Relaxed surfaces of PtTaW8 (P4/nmm)

Miller indices refer to the conventional cell with roughly a = 3.2 Å, c = 31.5 Å. A slab's termination, or an adsorbate's site, needn't be the most stable one. Unless it was free, the lattice is the bulk crystal's, which may come from another functional.

A (001) slab (2 Pt, 2 Ta and 16 W atoms), relaxed in r2SCAN:
20
Lattice="3.1936 0 0 0 3.1936 0 0 0 44.6101" pbc="T T F"
Pt 2.395 2.395 7.435
Ta 0.798 0.798 8.854
W 2.395 2.395 10.518
W 0.798 0.798 12.055
W 2.395 2.395 13.663
W 0.798 0.798 15.208
W 2.395 2.395 16.802
W 0.798 0.798 18.362
W 2.395 2.395 19.948
W 0.798 0.798 21.512
W 2.395 2.395 23.098
W 0.798 0.798 24.662
W 2.395 2.395 26.248
W 0.798 0.798 27.808
W 2.395 2.395 29.402
W 0.798 0.798 30.947
W 2.395 2.395 32.555
W 0.798 0.798 34.092
Ta 2.395 2.395 35.756
Pt 0.798 0.798 37.175

A (001) slab with H2O added as an adsorbate (2 H, 1 O, 8 Pt, 8 Ta and 64 W atoms), relaxed in r2SCAN with the first 40 atoms held:
83
Lattice="6.3873 0 0 0 6.3873 0 0 0 44.6101" pbc="T T F"
Pt 2.395 2.395 6.185
Pt 5.589 2.395 6.185
Pt 2.395 5.589 6.185
Pt 5.589 5.589 6.185
Ta 0.798 0.798 7.604
Ta 3.992 0.798 7.604
Ta 0.798 3.992 7.604
Ta 3.992 3.992 7.604
W 2.395 2.395 9.268
W 5.589 2.395 9.268
W 2.395 5.589 9.268
W 5.589 5.589 9.268
W 0.798 0.798 10.805
W 3.992 0.798 10.805
W 0.798 3.992 10.805
W 3.992 3.992 10.805
W 2.395 2.395 12.413
W 5.589 2.395 12.413
W 2.395 5.589 12.413
W 5.589 5.589 12.413
W 0.798 0.798 13.958
W 3.992 0.798 13.958
W 0.798 3.992 13.958
W 3.992 3.992 13.958
W 2.395 2.395 15.552
W 5.589 2.395 15.552
W 2.395 5.589 15.552
W 5.589 5.589 15.552
W 0.798 0.798 17.112
W 3.992 0.798 17.112
W 0.798 3.992 17.112
W 3.992 3.992 17.112
W 2.395 2.395 18.698
W 5.589 2.395 18.698
W 2.395 5.589 18.698
W 5.589 5.589 18.698
W 0.798 0.798 20.262
W 3.992 0.798 20.262
W 0.798 3.992 20.262
W 3.992 3.992 20.262
W 2.395 2.396 21.851
W 5.588 2.396 21.851
W 2.395 5.59 21.851
W 5.588 5.59 21.851
W 0.797 0.799 23.414
W 3.991 0.799 23.414
W 0.797 3.993 23.414
W 3.991 3.993 23.415
W 2.393 2.397 25.004
W 5.587 2.397 25.004
W 2.394 5.591 25.004
W 5.587 5.591 25.004
W 0.796 0.8 26.567
W 3.99 0.8 26.564
W 0.796 3.994 26.564
W 3.99 3.994 26.566
W 2.393 2.398 28.16
W 5.587 2.397 28.161
W 2.393 5.591 28.16
W 5.586 5.591 28.16
W 0.796 0.801 29.715
W 3.989 0.801 29.709
W 0.795 3.995 29.709
W 3.989 3.995 29.708
W 2.389 2.395 31.317
W 5.588 2.396 31.317
W 2.389 5.595 31.319
W 5.589 5.595 31.317
W 3.988 0.801 32.848
W 0.796 3.996 32.848
W 3.989 3.995 32.848
W 0.796 0.801 32.884
Ta 2.405 2.414 34.519
Ta 5.572 2.412 34.514
Ta 2.403 5.581 34.525
Ta 5.57 5.579 34.519
Pt 0.797 0.8 35.929
Pt 3.99 0.811 35.923
Pt 0.786 3.994 35.923
Pt 3.995 3.989 35.947
H 5.847 1.049 38.23
O 0.422 1.175 38.182
H 0.547 2.137 38.23

A (001) slab with H2O added as an adsorbate (2 H, 1 O, 8 Pt, 8 Ta and 64 W atoms), relaxed in r2SCAN with the first 40 atoms held:
83
Lattice="6.3873 0 0 0 6.3873 0 0 0 44.6101" pbc="T T F"
Pt 2.395 2.395 6.185
Pt 5.589 2.395 6.185
Pt 2.395 5.589 6.185
Pt 5.589 5.589 6.185
Ta 0.798 0.798 7.604
Ta 3.992 0.798 7.604
Ta 0.798 3.992 7.604
Ta 3.992 3.992 7.604
W 2.395 2.395 9.268
W 5.589 2.395 9.268
W 2.395 5.589 9.268
W 5.589 5.589 9.268
W 0.798 0.798 10.805
W 3.992 0.798 10.805
W 0.798 3.992 10.805
W 3.992 3.992 10.805
W 2.395 2.395 12.413
W 5.589 2.395 12.413
W 2.395 5.589 12.413
W 5.589 5.589 12.413
W 0.798 0.798 13.958
W 3.992 0.798 13.958
W 0.798 3.992 13.958
W 3.992 3.992 13.958
W 2.395 2.395 15.552
W 5.589 2.395 15.552
W 2.395 5.589 15.552
W 5.589 5.589 15.552
W 0.798 0.798 17.112
W 3.992 0.798 17.112
W 0.798 3.992 17.112
W 3.992 3.992 17.112
W 2.395 2.395 18.698
W 5.589 2.395 18.698
W 2.395 5.589 18.698
W 5.589 5.589 18.698
W 0.798 0.798 20.262
W 3.992 0.798 20.262
W 0.798 3.992 20.262
W 3.992 3.992 20.262
W 2.395 2.395 21.851
W 5.589 2.395 21.851
W 2.395 5.589 21.851
W 5.589 5.589 21.851
W 0.798 0.798 23.415
W 3.992 0.798 23.415
W 0.798 3.992 23.415
W 3.992 3.992 23.415
W 2.395 2.395 25.005
W 5.589 2.395 25.005
W 2.395 5.589 25.005
W 5.589 5.589 25.005
W 0.798 0.799 26.566
W 3.992 0.798 26.567
W 0.798 3.992 26.566
W 3.992 3.992 26.567
W 2.396 2.395 28.162
W 5.589 2.395 28.162
W 2.395 5.589 28.162
W 5.589 5.589 28.162
W 0.798 0.798 29.711
W 3.992 0.798 29.713
W 0.798 3.992 29.711
W 3.992 3.992 29.713
W 2.397 2.395 31.32
W 5.587 2.395 31.32
W 2.398 5.589 31.319
W 5.587 5.589 31.319
W 0.798 0.799 32.852
W 3.992 0.799 32.864
W 0.798 3.992 32.852
W 3.992 3.991 32.864
Ta 2.39 2.395 34.518
Ta 5.596 2.395 34.52
Ta 2.38 5.589 34.524
Ta 5.601 5.589 34.528
Pt 0.8 0.804 35.939
Pt 3.994 0.762 35.934
Pt 0.8 3.987 35.939
Pt 3.994 4.028 35.934
H 2.676 1.638 38.323
H 2.676 3.153 38.323
O 3.275 2.395 38.395

A (001) slab with NH3 added as an adsorbate (3 H, 1 N, 8 Pt, 8 Ta and 64 W atoms), relaxed in r2SCAN with the first 40 atoms held:
84
Lattice="6.3873 0 0 0 6.3873 0 0 0 44.6101" pbc="T T F"
Pt 2.395 2.395 6.185
Pt 5.589 2.395 6.185
Pt 2.395 5.589 6.185
Pt 5.589 5.589 6.185
Ta 0.798 0.798 7.604
Ta 3.992 0.798 7.604
Ta 0.798 3.992 7.604
Ta 3.992 3.992 7.604
W 2.395 2.395 9.268
W 5.589 2.395 9.268
W 2.395 5.589 9.268
W 5.589 5.589 9.268
W 0.798 0.798 10.805
W 3.992 0.798 10.805
W 0.798 3.992 10.805
W 3.992 3.992 10.805
W 2.395 2.395 12.413
W 5.589 2.395 12.413
W 2.395 5.589 12.413
W 5.589 5.589 12.413
W 0.798 0.798 13.958
W 3.992 0.798 13.958
W 0.798 3.992 13.958
W 3.992 3.992 13.958
W 2.395 2.395 15.552
W 5.589 2.395 15.552
W 2.395 5.589 15.552
W 5.589 5.589 15.552
W 0.798 0.798 17.112
W 3.992 0.798 17.112
W 0.798 3.992 17.112
W 3.992 3.992 17.112
W 2.395 2.395 18.698
W 5.589 2.395 18.698
W 2.395 5.589 18.698
W 5.589 5.589 18.698
W 0.798 0.798 20.262
W 3.992 0.798 20.262
W 0.798 3.992 20.262
W 3.992 3.992 20.262
W 2.395 2.395 21.851
W 5.589 2.395 21.851
W 2.395 5.589 21.851
W 5.589 5.589 21.851
W 0.799 0.798 23.415
W 3.992 0.798 23.415
W 0.799 3.992 23.415
W 3.992 3.992 23.415
W 2.396 2.395 25.005
W 5.589 2.395 25.005
W 2.396 5.589 25.005
W 5.589 5.589 25.005
W 0.799 0.798 26.568
W 3.992 0.798 26.565
W 0.799 3.992 26.565
W 3.992 3.992 26.567
W 2.396 2.394 28.161
W 5.59 2.394 28.161
W 2.396 5.588 28.161
W 5.59 5.588 28.161
W 0.799 0.798 29.717
W 3.993 0.798 29.711
W 0.799 3.991 29.711
W 3.993 3.991 29.71
W 2.394 2.392 31.319
W 5.592 2.392 31.319
W 2.394 5.59 31.319
W 5.592 5.59 31.319
W 3.993 0.797 32.849
W 0.799 3.991 32.849
W 0.799 0.797 32.889
W 3.993 3.991 32.852
Ta 2.41 2.407 34.524
Ta 5.577 2.408 34.526
Ta 2.41 5.574 34.523
Ta 5.577 5.574 34.525
Pt 0.8 0.797 35.938
Pt 3.996 0.796 35.922
Pt 0.805 3.991 35.922
Pt 3.988 3.992 35.954
N 0.847 0.794 38.122
H 1.3 1.641 38.447
H 1.365 6.37 38.443
H 6.284 0.756 38.477

A (001) slab with NH3 added as an adsorbate (3 H, 1 N, 8 Pt, 8 Ta and 64 W atoms), relaxed in r2SCAN with the first 40 atoms held:
84
Lattice="6.3873 0 0 0 6.3873 0 0 0 44.6101" pbc="T T F"
Pt 2.395 2.395 6.185
Pt 5.589 2.395 6.185
Pt 2.395 5.589 6.185
Pt 5.589 5.589 6.185
Ta 0.798 0.798 7.604
Ta 3.992 0.798 7.604
Ta 0.798 3.992 7.604
Ta 3.992 3.992 7.604
W 2.395 2.395 9.268
W 5.589 2.395 9.268
W 2.395 5.589 9.268
W 5.589 5.589 9.268
W 0.798 0.798 10.805
W 3.992 0.798 10.805
W 0.798 3.992 10.805
W 3.992 3.992 10.805
W 2.395 2.395 12.413
W 5.589 2.395 12.413
W 2.395 5.589 12.413
W 5.589 5.589 12.413
W 0.798 0.798 13.958
W 3.992 0.798 13.958
W 0.798 3.992 13.958
W 3.992 3.992 13.958
W 2.395 2.395 15.552
W 5.589 2.395 15.552
W 2.395 5.589 15.552
W 5.589 5.589 15.552
W 0.798 0.798 17.112
W 3.992 0.798 17.112
W 0.798 3.992 17.112
W 3.992 3.992 17.112
W 2.395 2.395 18.698
W 5.589 2.395 18.698
W 2.395 5.589 18.698
W 5.589 5.589 18.698
W 0.798 0.798 20.262
W 3.992 0.798 20.262
W 0.798 3.992 20.262
W 3.992 3.992 20.262
W 2.395 2.395 21.851
W 5.589 2.395 21.851
W 2.395 5.589 21.851
W 5.589 5.589 21.851
W 0.798 0.798 23.415
W 3.992 0.798 23.415
W 0.798 3.992 23.415
W 3.992 3.992 23.415
W 2.395 2.395 25.005
W 5.589 2.395 25.005
W 2.395 5.589 25.005
W 5.589 5.589 25.005
W 0.798 0.798 26.566
W 3.992 0.798 26.567
W 0.798 3.992 26.566
W 3.992 3.992 26.567
W 2.395 2.395 28.161
W 5.588 2.395 28.161
W 2.394 5.589 28.162
W 5.589 5.589 28.162
W 0.798 0.798 29.711
W 3.992 0.798 29.713
W 0.798 3.992 29.711
W 3.992 3.992 29.713
W 2.397 2.395 31.317
W 5.587 2.395 31.317
W 2.399 5.589 31.32
W 5.585 5.589 31.32
W 0.798 0.795 32.849
W 0.798 3.996 32.849
W 3.992 0.798 32.866
W 3.992 3.993 32.866
Ta 2.376 2.395 34.503
Ta 5.608 2.395 34.502
Ta 2.384 5.589 34.544
Ta 5.602 5.589 34.543
Pt 0.798 0.815 35.945
Pt 3.992 0.794 35.93
Pt 0.798 3.976 35.945
Pt 3.992 3.996 35.93
N 4.095 2.395 38.151
H 5.078 2.395 38.395
H 3.645 1.574 38.542
H 3.645 3.216 38.542
